Relaxed surfaces of CsPt3S4 (P6/mmm)

Miller indices refer to the conventional cell with roughly a = 6.2 Å, c = 6.5 Å. A slab's termination, or an adsorbate's site, needn't be the most stable one. Unless it was free, the lattice is the bulk crystal's, which may come from another functional.

A (0001) slab (2 Cs, 6 Pt and 8 S atoms), relaxed in PBEsol with the first 6 atoms held:
16
Lattice="6.1159 0 0 -3.0579 5.2965 0 0 0 27.6909" pbc="T T F"
Cs 0 0 12.975
S 3.058 1.766 14.716
S 0 3.531 14.716
Pt 3.058 0 16.238
Pt -1.529 2.648 16.238
Pt 1.529 2.648 16.238
S 3.058 1.766 8.207
S 0 3.531 8.207
Pt 3.058 0 9.713
Pt -1.529 2.648 9.713
Pt 1.529 2.648 9.713
S 3.058 1.766 11.25
S 0 3.531 11.25
S 3.058 1.766 17.776
S 0 3.531 17.776
Cs 0 0 18.377
